Relaxed structures from a DFT study of an N vacancy near the interface of Si3N4 on the polar faces of GaN

They can include metastable forms and reference structures, such as a clean host or a free molecule. Learned potentials proposed many of the starting structures, and made any amorphous part.

A reaction's end (Ga75H23N145Si50, charge +1), relaxed in r2SCAN:
293
Lattice="11.4786 0 0 -0.4415 11.4701 0 -0.2932 -0.2245 23.9293" pbc="T T T"
H 7.25 10.29 0.027
N 10.159 1.227 0.446
N 0.031 6.625 0.548
N 9.183 4.4 0.689
N 1.685 0.427 0.845
N 6.992 1.96 0.8
N 3.837 2.709 0.841
N 0.761 3.562 0.838
N 6.131 4.977 0.768
N 2.167 8.853 0.833
N 10.537 9.63 0.787
N 4.301 11.087 0.784
N 3.056 5.772 0.868
N 8.303 7.35 0.933
N 5.265 8.075 0.896
N 7.418 10.398 1.016
Ga 8.738 2.493 1.246
Ga 10.134 7.835 1.348
Ga 9.232 10.967 1.317
Ga 6.529 0.267 1.445
Ga 0.402 1.675 1.356
Ga 5.69 3.165 1.404
Ga 10.95 4.87 1.417
Ga 4.751 6.258 1.411
Ga 1.783 7.025 1.362
Ga 0.84 10.177 1.385
Ga 3.372 0.897 1.453
Ga 2.582 4.08 1.463
Ga 7.845 5.554 1.46
Ga 3.917 9.334 1.49
Ga 6.998 8.609 1.561
N 0.355 1.734 3.337
N 8.797 2.494 3.269
N 10.969 4.825 3.34
N 10.105 7.839 3.316
N 9.22 10.928 3.303
N 6.534 0.188 3.403
N 3.473 0.94 3.406
N 5.653 3.25 3.367
N 2.569 3.995 3.408
N 7.875 5.54 3.384
N 4.813 6.312 3.385
N 1.692 7.084 3.352
N 3.91 9.357 3.413
N 0.813 10.116 3.364
N 7.002 8.604 3.469
Ga 1.681 0.444 3.981
Ga 10.092 1.228 3.987
Ga 7.013 1.988 3.952
Ga 3.9 2.726 4.021
Ga 0.803 3.501 3.993
Ga 9.214 4.255 3.972
Ga 6.097 5.02 4.008
Ga 3.023 5.799 3.975
Ga -0.05 6.594 4.011
Ga 8.351 7.326 4.011
Ga 2.122 8.855 4.016
Ga 10.531 9.638 3.975
Ga 7.456 10.42 4.005
Ga 5.227 8.076 4.054
Ga 4.344 11.151 4.051
N 7.009 1.976 5.93
N 9.221 4.259 5.929
N 3.02 5.797 5.946
N 10.529 9.632 5.947
N 1.688 0.449 5.96
N 10.095 1.211 5.957
N 3.9 2.734 5.975
N 0.81 3.5 5.953
N 6.108 5.019 5.954
N -0.063 6.572 5.964
N 8.34 7.329 5.965
N 5.227 8.087 5.996
N 2.132 8.868 5.97
N 7.454 10.401 5.968
N 4.344 11.152 6
Ga 7.879 5.524 6.525
Ga 6.559 0.201 6.593
Ga 3.446 0.959 6.615
Ga 0.381 1.722 6.619
Ga 8.764 2.478 6.579
Ga 5.671 3.229 6.582
Ga 2.577 4.014 6.592
Ga 10.984 4.777 6.583
Ga 4.781 6.288 6.588
Ga 1.716 7.079 6.587
Ga 10.104 7.859 6.59
Ga 7.001 8.613 6.569
Ga 3.894 9.367 6.606
Ga 0.814 10.144 6.61
Ga 9.217 10.902 6.606
N 8.762 2.482 8.538
N 5.665 3.22 8.536
N 10.999 4.784 8.543
N 7.867 5.508 8.475
N 4.786 6.278 8.54
N 1.721 7.088 8.537
N 6.997 8.6 8.542
N 6.549 0.183 8.563
N 3.449 0.962 8.574
N 0.39 1.72 8.599
N 2.578 4.011 8.556
N 10.095 7.868 8.562
N 3.895 9.354 8.551
N 0.829 10.144 8.592
N 9.216 10.9 8.576
Ga 8.302 7.273 9.036
Ga 9.217 4.278 9.118
Ga -0.045 6.59 9.122
Ga 5.217 8.068 9.13
Ga 10.089 1.22 9.197
Ga 6.993 1.972 9.184
Ga 3.899 2.745 9.213
Ga 0.838 3.506 9.238
Ga 6.109 4.994 9.15
Ga 3.012 5.79 9.189
Ga 2.142 8.857 9.224
Ga 7.436 10.395 9.189
Ga 4.318 11.14 9.175
Ga 1.715 0.447 9.281
Ga 10.569 9.678 9.258
H 8.893 9.144 10.256
H 8.724 8.46 10.553
N 9.193 4.391 11.039
N 10.055 1.258 11.138
N 6.151 4.994 11.096
N 3.01 5.794 11.139
N -0.036 6.653 11.056
N 5.215 8.038 11.07
N 4.28 11.102 11.114
N 6.997 1.963 11.153
N 3.912 2.777 11.169
N 0.824 3.54 11.238
N 2.153 8.844 11.188
N 7.415 10.375 11.188
N 1.744 0.469 11.265
N 10.633 9.823 11.367
Ga 7.878 5.767 11.621
Ga 6.471 0.167 11.729
Ga 8.766 2.599 11.686
Ga 10.96 4.878 11.651
Ga 4.799 6.233 11.705
Ga 6.92 8.572 11.728
Ga 5.685 3.232 11.781
Ga 1.731 7.051 11.827
Ga 3.932 9.302 11.762
Ga 3.513 0.996 11.865
Ga 0.349 1.725 11.855
Ga 2.605 4.048 11.929
Ga 10.421 8.019 11.875
Ga 9.119 11.036 11.917
Ga 1.01 10.177 12.044
H 3.78 1.136 13.449
H 0.208 1.515 13.389
N 8.945 2.966 13.535
N 6.1 -0.005 13.556
N 10.805 5.211 13.578
N 8.107 5.814 13.565
N 5.017 6.097 13.6
N 6.986 8.283 13.591
N 1.405 7.146 13.741
N 10.02 7.838 13.667
N 4.069 8.685 13.746
N 2.947 4.281 13.8
N 9.029 0.001 13.936
N 5.58 3.139 13.864
H -0.015 4.531 14
Si 9.148 4.592 14.047
N 1.592 9.835 13.972
H 6.55 3.387 14.095
Si 8.405 7.427 14.149
H 4.282 9.619 14.134
Si 5.488 7.599 14.205
Si -0.193 6.814 14.302
Si 4.554 4.644 14.361
H 0.444 2.661 14.453
Si 2.396 8.35 14.495
H 9.328 10.984 14.497
Si 5.587 1.331 14.579
Si 6.96 11.186 14.628
Si 8.831 1.734 14.706
N 0.544 3.411 15.142
N 7.255 1.384 15.274
Si 2.171 3.904 15.271
Si 0.896 10.609 15.263
N 1.515 0.815 15.508
N 9.197 4.352 15.717
N 10.668 10.648 15.676
N 3.368 2.737 15.845
N 4.653 0.455 15.905
N 10.091 1.847 15.902
N 5.697 7.649 15.907
N 8.47 7.856 15.851
N 6.592 10.172 15.926
N -0.384 6.783 16.029
N 4.709 4.831 16.088
Si 10.601 3.473 16.162
N 2.807 8.041 16.173
Si -0.111 0.811 16.287
Si 3.018 1.177 16.284
H 9.024 5.127 16.343
N 1.95 5.253 16.399
Si 7.041 8.589 16.45
Si 9.803 7.583 16.909
Si 4.377 7.925 16.91
N 1.286 10.026 16.897
Si 5.271 10.863 16.925
Si 4.538 3.338 16.985
H 6.426 2.062 17.071
Si 3.446 5.39 17.207
Si 0.501 5.741 17.17
Si -0.368 10.199 17.301
N 4.248 9.574 17.532
N 11.059 4.207 17.609
Si 2.509 9.167 17.611
N 5.694 2.356 17.722
H 6.808 6.042 17.84
N 2.591 1.35 17.929
N 10.3 8.914 17.941
N -0.151 0.317 18.002
N 9.393 6.431 18.091
N 4.065 6.694 18.104
N 6.853 0.116 18.174
N 3.493 3.997 18.198
N 7.088 8.762 18.156
H 2.051 0.606 18.346
N 0.603 6.742 18.595
H 8.729 2.132 18.673
Si 7.922 5.985 18.799
Si 2.671 2.726 18.941
Si 7.372 10.357 18.887
N 9.638 2.199 19.123
Si 10.055 3.878 19.056
Si 5.911 1.269 19.157
N 8.351 4.419 19.336
N 2.106 8.845 19.339
Si 10.359 0.681 19.425
Si 10.563 6.505 19.38
N 8.979 10.667 19.506
Si 6.502 8.119 19.727
Si 10.109 9.291 19.65
Si 4.277 6.27 19.832
N 4.976 -0.073 19.953
N 1.296 3.022 19.965
Si 1.605 7.263 19.95
N 3.814 2.293 20.122
N 10.926 4.968 20.076
N 5.427 4.895 20.17
N 2.565 5.854 20.274
N 7.497 6.854 20.252
N 9.897 7.765 20.321
N 4.894 7.918 20.275
N 6.64 9.749 20.321
N 6.4 2.467 20.373
Si 7.114 4.031 20.441
N 2.141 0.314 20.508
Si 1.123 4.646 20.617
N -0.029 9.884 20.6
Si 1.717 10.06 20.588
Si 3.775 0.733 20.799
Si 4.895 3.361 20.761
Si 4.779 9.73 20.809
N 10.987 0.93 21.137
Si 1.129 1.592 21.057
H -0.389 10.697 21.116
Si 8.693 7.367 21.477
H 0.162 8.228 21.527
N 0.703 7.363 21.567
N 3.136 9.871 21.68
Si 7.258 10.09 21.922
N 8.361 0.281 22.148
N 7.363 4.297 22.178
N 0.772 4.824 22.325
N 8.204 8.741 22.327
N 4.515 3.632 22.418
N 9.546 6.021 22.367
N 5.529 10.141 22.409
H 7.56 0.822 22.495
N 4.077 0.933 22.476
Si 9.801 1.253 22.501
N 1.674 2.295 22.54
N 10.119 3.028 22.523
H 5.495 6.117 22.569
Si -0.164 6.233 22.653
Si 8.968 4.39 22.84
Si 5.786 4.719 22.946
Si 3.427 2.4 23.048
Si 0.379 3.346 23.045
Si 4.05 10.822 22.962
H 1.931 8.627 23.739
H 10.172 9.39 23.695
H 5.012 7.907 23.805
H 7.955 7.279 23.851

A reaction's end (Ga75H23N145Si50, charge +1), relaxed in r2SCAN:
293
Lattice="11.4786 0 0 -0.4415 11.4701 0 -0.2932 -0.2245 23.9293" pbc="T T T"
H 7.247 10.288 0.027
N 10.157 1.226 0.446
N 0.029 6.626 0.55
N 9.181 4.4 0.69
N 1.681 0.426 0.847
N 6.989 1.959 0.799
N 3.834 2.709 0.841
N 0.759 3.562 0.839
N 6.127 4.977 0.768
N 2.162 8.852 0.838
N 10.535 9.629 0.789
N 4.299 11.086 0.784
N 3.05 5.774 0.871
N 8.3 7.35 0.934
N 5.261 8.076 0.898
N 7.415 10.397 1.017
Ga 8.735 2.491 1.243
Ga 9.229 10.967 1.318
Ga 6.525 0.266 1.444
Ga 0.399 1.675 1.357
Ga 5.686 3.165 1.401
Ga 10.949 4.872 1.418
Ga 4.747 6.259 1.409
Ga 1.778 7.026 1.37
Ga 10.13 7.834 1.35
Ga 0.836 10.177 1.389
Ga 3.368 0.896 1.453
Ga 2.579 4.081 1.464
Ga 7.842 5.554 1.46
Ga 3.912 9.334 1.493
Ga 6.994 8.609 1.563
N 0.352 1.736 3.339
N 8.793 2.492 3.264
N 10.966 4.83 3.341
N 10.099 7.84 3.319
N 9.217 10.927 3.304
N 6.529 0.186 3.402
N 3.468 0.939 3.406
N 5.646 3.249 3.363
N 2.565 3.998 3.409
N 7.869 5.54 3.385
N 4.805 6.315 3.384
N 1.684 7.085 3.361
N 3.904 9.357 3.416
N 0.807 10.115 3.369
N 6.997 8.605 3.472
Ga 7.008 1.988 3.946
Ga 1.675 0.444 3.984
Ga 10.089 1.228 3.986
Ga 3.892 2.726 4.02
Ga 0.798 3.504 3.994
Ga 9.211 4.253 3.964
Ga 6.086 5.019 4.002
Ga 3.016 5.802 3.98
Ga -0.059 6.598 4.02
Ga 8.346 7.327 4.015
Ga 2.116 8.857 4.024
Ga 10.525 9.637 3.98
Ga 7.452 10.421 4.005
Ga 5.222 8.077 4.057
Ga 4.338 11.151 4.052
N 7.001 1.977 5.923
N 9.22 4.253 5.917
N 6.089 5.017 5.944
N 1.679 0.448 5.963
N 10.092 1.21 5.955
N 3.888 2.733 5.973
N 0.803 3.507 5.955
N 3.011 5.803 5.953
N -0.079 6.582 5.979
N 8.332 7.327 5.971
N 5.223 8.09 6
N 2.125 8.87 5.979
N 10.521 9.63 5.954
N 7.451 10.403 5.968
N 4.337 11.151 6.001
Ga 7.867 5.508 6.502
Ga 6.553 0.202 6.591
Ga 3.438 0.957 6.614
Ga 0.377 1.727 6.618
Ga 8.758 2.475 6.57
Ga 5.659 3.226 6.573
Ga 2.571 4.019 6.594
Ga 10.974 4.782 6.586
Ga 4.774 6.293 6.593
Ga 1.704 7.082 6.598
Ga 10.088 7.868 6.61
Ga 6.996 8.619 6.568
Ga 3.889 9.366 6.614
Ga 0.805 10.145 6.622
Ga 9.215 10.905 6.61
N 7.85 5.483 8.43
N 8.754 2.477 8.527
N 5.649 3.211 8.527
N 10.985 4.797 8.547
N 1.698 7.092 8.549
N 7.004 8.612 8.55
N 6.547 0.182 8.557
N 3.441 0.957 8.572
N 0.39 1.731 8.596
N 2.572 4.022 8.558
N 4.782 6.288 8.55
N 10.052 7.89 8.614
N 3.895 9.35 8.561
N 0.809 10.141 8.601
N 9.219 10.906 8.578
Ga 8.277 7.256 8.99
Ga 9.203 4.272 9.098
Ga 6.096 4.983 9.13
Ga 5.232 8.077 9.147
Ga 10.091 1.229 9.189
Ga 6.986 1.972 9.174
Ga 3.882 2.741 9.208
Ga 0.83 3.519 9.238
Ga 3.002 5.802 9.198
Ga -0.07 6.605 9.152
Ga 2.134 8.862 9.228
Ga 7.452 10.406 9.185
Ga 4.317 11.14 9.173
Ga 1.706 0.445 9.281
Ga 10.544 9.693 9.305
H 7.891 6.758 10.607
N 9.199 4.339 11.027
N 10.078 1.276 11.127
N 6.99 1.983 11.147
N 6.073 4.936 11.088
N 3.001 5.828 11.148
N -0.102 6.696 11.078
N 5.319 8.056 11.09
N 4.288 11.103 11.113
N 3.873 2.763 11.165
N 0.821 3.568 11.236
N 2.171 8.849 11.188
N 7.447 10.473 11.155
N 1.741 0.473 11.264
N 10.639 9.861 11.345
H 8.638 8.231 11.449
Ga 6.471 0.2 11.719
Ga 8.775 2.563 11.689
Ga 10.951 4.902 11.651
Ga 7.794 5.481 11.683
Ga 4.799 6.258 11.711
Ga 5.631 3.191 11.782
Ga 1.681 7.074 11.827
Ga 10.241 8.071 11.849
Ga 6.987 8.742 11.784
Ga 3.958 9.293 11.757
Ga 3.501 0.982 11.865
Ga 0.363 1.745 11.851
Ga 2.599 4.071 11.929
Ga 9.155 11.057 11.893
Ga 1.003 10.17 12.031
H 3.798 1.127 13.448
H 0.212 1.539 13.384
N 6.116 -0.012 13.547
N 8.947 2.97 13.536
N 8.141 5.817 13.529
N 10.82 5.216 13.581
N 5.043 6.09 13.599
N 7 8.276 13.597
N 1.423 7.14 13.747
N 10.048 7.855 13.695
N 4.081 8.68 13.743
N 2.954 4.284 13.8
N 9.039 0.008 13.931
N 5.577 3.126 13.859
H 0.007 4.541 13.997
N 1.597 9.835 13.966
H 6.552 3.365 14.077
Si 9.178 4.592 14.052
Si 8.435 7.441 14.145
H 4.295 9.614 14.13
Si 5.501 7.597 14.206
Si -0.179 6.834 14.302
Si 4.561 4.641 14.361
H 0.452 2.664 14.455
Si 2.404 8.35 14.492
H 9.34 10.99 14.489
Si 5.586 1.318 14.575
Si 6.972 11.187 14.628
Si 8.836 1.734 14.708
N 0.552 3.412 15.146
N 7.257 1.383 15.27
Si 2.179 3.906 15.272
Si 0.9 10.606 15.257
N 1.519 0.814 15.504
N 9.204 4.359 15.719
N 10.672 10.649 15.674
N 3.374 2.735 15.843
N 4.658 0.449 15.901
N 10.096 1.85 15.902
N 5.702 7.646 15.908
N 8.472 7.837 15.856
N 6.603 10.169 15.923
N -0.372 6.778 16.033
N 4.718 4.827 16.087
Si 10.61 3.474 16.166
N 2.814 8.042 16.171
Si -0.106 0.811 16.285
Si 3.021 1.175 16.281
H 9.038 5.135 16.348
N 1.959 5.252 16.403
Si 7.048 8.582 16.449
Si 9.813 7.577 16.909
Si 4.383 7.923 16.911
N 1.291 10.026 16.893
Si 5.279 10.859 16.924
Si 4.545 3.334 16.984
H 6.431 2.056 17.07
Si 3.456 5.388 17.208
Si 0.51 5.741 17.173
Si -0.364 10.198 17.298
N 4.255 9.573 17.532
N 11.066 4.206 17.612
Si 2.514 9.168 17.608
N 5.699 2.352 17.72
H 6.814 6.04 17.84
N 2.595 1.348 17.927
N 10.305 8.913 17.939
N -0.148 0.317 18
N 9.4 6.428 18.094
N 4.073 6.692 18.104
N 6.858 0.114 18.173
N 3.502 3.994 18.198
N 7.093 8.761 18.156
H 2.055 0.605 18.344
N 0.609 6.74 18.6
H 8.73 2.132 18.677
Si 7.928 5.984 18.801
Si 2.676 2.724 18.94
Si 7.376 10.355 18.886
N 9.642 2.198 19.123
Si 10.059 3.877 19.058
Si 5.914 1.267 19.157
N 8.355 4.418 19.339
N 2.111 8.845 19.337
Si 10.363 0.679 19.424
Si 10.569 6.503 19.383
N 8.983 10.665 19.504
Si 10.113 9.289 19.648
Si 6.506 8.118 19.726
Si 4.282 6.269 19.833
N 4.98 -0.075 19.954
N 1.302 3.021 19.966
Si 1.61 7.263 19.952
N 3.82 2.29 20.119
N 10.93 4.966 20.08
N 5.431 4.894 20.172
N 2.571 5.854 20.276
N 7.502 6.854 20.253
N 9.901 7.765 20.322
N 4.898 7.917 20.276
N 6.644 9.748 20.321
N 6.405 2.465 20.373
Si 7.117 4.03 20.442
N 2.145 0.314 20.507
Si 1.128 4.646 20.619
N -0.025 9.883 20.597
Si 1.72 10.059 20.586
Si 3.778 0.731 20.799
Si 4.899 3.359 20.761
Si 4.782 9.729 20.808
N 10.99 0.93 21.137
Si 1.131 1.591 21.056
H -0.386 10.695 21.116
Si 8.696 7.367 21.478
H 0.166 8.227 21.528
N 0.707 7.363 21.569
N 3.139 9.87 21.679
Si 7.261 10.089 21.922
N 8.363 0.28 22.146
N 7.363 4.297 22.18
N 0.775 4.824 22.327
N 8.206 8.741 22.328
N 4.516 3.63 22.418
N 9.548 6.021 22.368
N 5.531 10.14 22.409
H 7.561 0.823 22.49
N 4.077 0.932 22.476
Si 9.803 1.253 22.5
N 1.674 2.293 22.54
N 10.12 3.028 22.523
H 5.493 6.117 22.569
Si -0.161 6.232 22.655
Si 8.969 4.391 22.841
Si 5.785 4.719 22.945
Si 3.426 2.399 23.048
Si 0.379 3.345 23.045
Si 4.05 10.82 22.962
H 1.925 8.625 23.745
H 10.17 9.388 23.697
H 5.009 7.91 23.807
H 7.952 7.281 23.852

A reaction's end (Ga75H23N145Si50, charge +1), relaxed in r2SCAN:
293
Lattice="11.4786 0 0 -0.4415 11.4701 0 -0.2932 -0.2245 23.9293" pbc="T T T"
H 7.241 10.295 0.026
N 10.161 1.232 0.444
N 0.034 6.63 0.547
N 9.185 4.404 0.689
N 1.687 0.434 0.843
N 6.994 1.967 0.799
N 3.839 2.715 0.841
N 0.764 3.566 0.838
N 6.132 4.982 0.766
N 2.17 8.857 0.829
N 10.541 9.635 0.782
N 4.303 11.092 0.785
N 3.059 5.777 0.867
N 8.306 7.356 0.933
N 5.267 8.08 0.897
N 7.418 10.403 1.015
Ga 8.74 2.498 1.244
Ga 10.137 7.839 1.344
Ga 9.234 10.973 1.308
Ga 6.529 0.274 1.442
Ga 0.404 1.68 1.355
Ga 5.692 3.172 1.404
Ga 10.953 4.875 1.415
Ga 4.754 6.263 1.409
Ga 1.787 7.031 1.36
Ga 0.844 10.183 1.379
Ga 3.374 0.903 1.453
Ga 2.584 4.086 1.462
Ga 7.847 5.56 1.459
Ga 3.918 9.34 1.49
Ga 7 8.614 1.561
N 0.358 1.742 3.337
N 8.798 2.502 3.266
N 10.972 4.832 3.337
N 10.109 7.847 3.314
N 9.223 10.94 3.293
N 6.533 0.198 3.4
N 3.475 0.949 3.406
N 5.655 3.26 3.369
N 2.573 4.004 3.408
N 7.878 5.549 3.385
N 4.817 6.318 3.384
N 1.698 7.091 3.351
N 3.911 9.366 3.412
N 0.819 10.124 3.358
N 7.005 8.614 3.47
Ga 1.684 0.452 3.981
Ga 10.095 1.238 3.984
Ga 7.015 1.997 3.95
Ga 3.902 2.734 4.023
Ga 0.807 3.509 3.992
Ga 9.218 4.262 3.967
Ga 6.1 5.028 4.011
Ga 3.027 5.807 3.977
Ga -0.044 6.6 4.004
Ga 8.355 7.336 4.009
Ga 2.123 8.863 4.016
Ga 10.535 9.652 3.961
Ga 7.46 10.435 3.994
Ga 5.227 8.084 4.05
Ga 4.345 11.159 4.051
N 7.01 1.988 5.929
N 9.227 4.264 5.922
N 3.027 5.807 5.949
N 10.534 9.655 5.929
N 1.69 0.458 5.959
N 10.098 1.224 5.954
N 3.902 2.743 5.978
N 0.814 3.511 5.953
N 6.113 5.03 5.96
N -0.056 6.578 5.958
N 8.348 7.345 5.971
N 5.225 8.098 5.992
N 2.131 8.877 5.971
N 7.458 10.425 5.952
N 4.344 11.161 5.999
Ga 7.89 5.528 6.519
Ga 6.995 8.644 6.539
Ga 6.559 0.213 6.592
Ga 3.446 0.966 6.617
Ga 0.384 1.733 6.618
Ga 8.766 2.487 6.578
Ga 5.672 3.238 6.582
Ga 2.58 4.025 6.596
Ga 10.986 4.785 6.583
Ga 4.787 6.301 6.597
Ga 1.72 7.087 6.591
Ga 10.131 7.885 6.557
Ga 3.892 9.376 6.607
Ga 0.814 10.156 6.616
Ga 9.221 10.915 6.602
N 8.758 2.494 8.539
N 5.665 3.226 8.541
N 10.996 4.79 8.543
N 7.9 5.542 8.47
N 1.719 7.091 8.538
N 10.136 7.915 8.54
N 7.004 8.648 8.508
N 6.547 0.193 8.561
N 3.443 0.967 8.576
N 0.391 1.731 8.596
N 2.58 4.023 8.559
N 4.794 6.293 8.554
N 3.89 9.363 8.552
N 0.816 10.149 8.592
N 9.22 10.913 8.568
Ga 8.363 7.36 8.877
Ga 9.217 4.289 9.116
Ga 6.125 4.99 9.144
Ga -0.043 6.593 9.141
Ga 5.223 8.104 9.144
Ga 10.092 1.231 9.191
Ga 6.993 1.974 9.188
Ga 3.89 2.747 9.217
Ga 0.839 3.514 9.24
Ga 3.013 5.802 9.2
Ga 2.132 8.864 9.225
Ga 7.453 10.416 9.183
Ga 4.315 11.148 9.178
Ga 1.705 0.444 9.284
Ga 10.551 9.699 9.294
H 6.638 6.78 10.018
H 7.249 6.97 10.442
N 10.064 1.251 11.133
N 9.184 4.35 11.051
N 6.114 4.944 11.129
N 2.99 5.816 11.147
N -0.109 6.654 11.057
N 5.264 8.081 11.105
N 4.269 11.1 11.115
N 6.988 1.957 11.159
N 3.873 2.751 11.173
N 0.818 3.538 11.239
N 2.143 8.837 11.182
N 7.44 10.41 11.156
N 1.701 0.421 11.266
N 10.537 9.739 11.32
Ga 6.462 0.16 11.724
Ga 8.768 2.548 11.704
Ga 10.956 4.878 11.658
Ga 4.778 6.262 11.718
Ga 9.971 7.896 11.703
Ga 5.635 3.177 11.798
Ga 7.821 5.472 11.818
Ga 1.647 7.066 11.817
Ga 7.022 8.643 11.759
Ga 3.923 9.299 11.772
Ga 3.468 0.959 11.872
Ga 0.351 1.718 11.857
Ga 2.594 4.06 11.931
Ga 9.138 11.014 11.884
Ga 0.918 10.096 12.022
H 3.738 1.105 13.446
H 0.2 1.524 13.392
N 6.104 -0.013 13.554
N 8.945 2.951 13.552
N 10.792 5.199 13.588
N 5.02 6.09 13.603
N 9.98 7.813 13.614
N 6.983 8.266 13.604
N 8.082 5.766 13.662
N 1.393 7.124 13.737
N 2.947 4.274 13.8
N 4.053 8.674 13.753
N 9.03 -0.012 13.934
N 5.571 3.116 13.873
H -0.01 4.537 14.009
N 1.56 9.807 13.96
H 6.544 3.363 14.094
Si 9.172 4.561 14.105
H 4.257 9.606 14.149
Si 8.404 7.424 14.171
Si 5.48 7.598 14.209
Si -0.223 6.838 14.263
Si 4.551 4.638 14.364
H 0.445 2.654 14.456
Si 2.375 8.329 14.491
H 9.33 10.964 14.489
Si 5.596 1.315 14.592
Si 6.963 11.17 14.627
Si 8.838 1.71 14.718
N 0.547 3.4 15.149
N 7.259 1.367 15.281
Si 2.172 3.901 15.272
Si 0.891 10.592 15.256
N 1.517 0.8 15.504
N 10.666 10.636 15.679
N 3.365 2.731 15.847
N 9.204 4.319 15.765
N 4.654 0.448 15.906
N 10.099 1.83 15.909
N 5.692 7.641 15.911
N 8.467 7.854 15.865
N 6.589 10.163 15.928
N -0.393 6.787 16.011
N 4.709 4.824 16.089
Si 10.62 3.45 16.187
N 2.8 8.033 16.173
Si -0.104 0.795 16.287
Si 3.015 1.17 16.282
H 9.047 5.106 16.382
N 1.952 5.252 16.396
Si 7.035 8.581 16.456
Si 9.806 7.58 16.909
Si 4.371 7.918 16.909
N 1.287 10.02 16.895
Si 5.27 10.855 16.928
Si 4.536 3.332 16.986
H 6.429 2.059 17.075
Si 3.445 5.386 17.208
Si 0.502 5.749 17.156
Si -0.366 10.19 17.304
N 4.245 9.568 17.531
N 11.08 4.204 17.62
Si 2.507 9.161 17.61
N 5.693 2.352 17.723
H 6.813 6.036 17.843
N 2.588 1.344 17.928
N 10.3 8.909 17.946
N -0.145 0.308 18.006
N 9.398 6.424 18.092
N 4.064 6.689 18.105
N 6.851 0.111 18.176
N 3.492 3.993 18.198
N 7.085 8.759 18.161
H 2.05 0.601 18.346
N 0.605 6.745 18.589
H 8.732 2.136 18.682
Si 7.927 5.982 18.803
Si 2.671 2.721 18.94
Si 7.371 10.354 18.889
N 9.647 2.199 19.121
Si 10.064 3.879 19.061
Si 5.908 1.266 19.159
N 8.358 4.417 19.342
N 2.107 8.844 19.34
Si 10.363 0.677 19.424
Si 10.568 6.505 19.378
N 8.979 10.665 19.507
Si 6.502 8.116 19.73
Si 10.109 9.29 19.653
Si 4.278 6.267 19.832
Si 1.606 7.261 19.946
N 4.976 -0.078 19.956
N 1.301 3.02 19.97
N 3.822 2.287 20.115
N 10.933 4.971 20.081
N 5.429 4.892 20.169
N 2.566 5.852 20.274
N 7.499 6.852 20.254
N 9.898 7.763 20.322
N 4.894 7.915 20.278
N 6.641 9.746 20.325
N 6.404 2.464 20.374
Si 7.118 4.028 20.443
N 2.142 0.313 20.511
Si 1.129 4.647 20.618
N -0.028 9.883 20.604
Si 1.717 10.058 20.59
Si 3.776 0.73 20.8
Si 4.898 3.359 20.759
Si 4.78 9.727 20.811
N 10.989 0.93 21.139
Si 1.13 1.591 21.059
H -0.388 10.696 21.12
Si 8.695 7.366 21.478
H 0.165 8.227 21.524
N 0.706 7.363 21.564
N 3.136 9.87 21.684
Si 7.261 10.089 21.924
N 8.363 0.281 22.149
N 7.364 4.297 22.179
N 0.777 4.825 22.327
N 8.206 8.74 22.329
N 4.516 3.632 22.416
N 9.549 6.022 22.369
N 5.53 10.14 22.412
H 7.56 0.825 22.488
N 4.078 0.934 22.476
Si 9.803 1.255 22.5
N 1.675 2.295 22.542
N 10.121 3.03 22.523
H 5.494 6.118 22.566
Si -0.161 6.233 22.651
Si 8.97 4.392 22.84
Si 5.787 4.72 22.944
Si 3.428 2.401 23.049
Si 0.382 3.348 23.045
Si 4.051 10.823 22.963
H 1.937 8.631 23.736
H 10.176 9.392 23.69
H 5.015 7.913 23.806
H 7.957 7.287 23.851
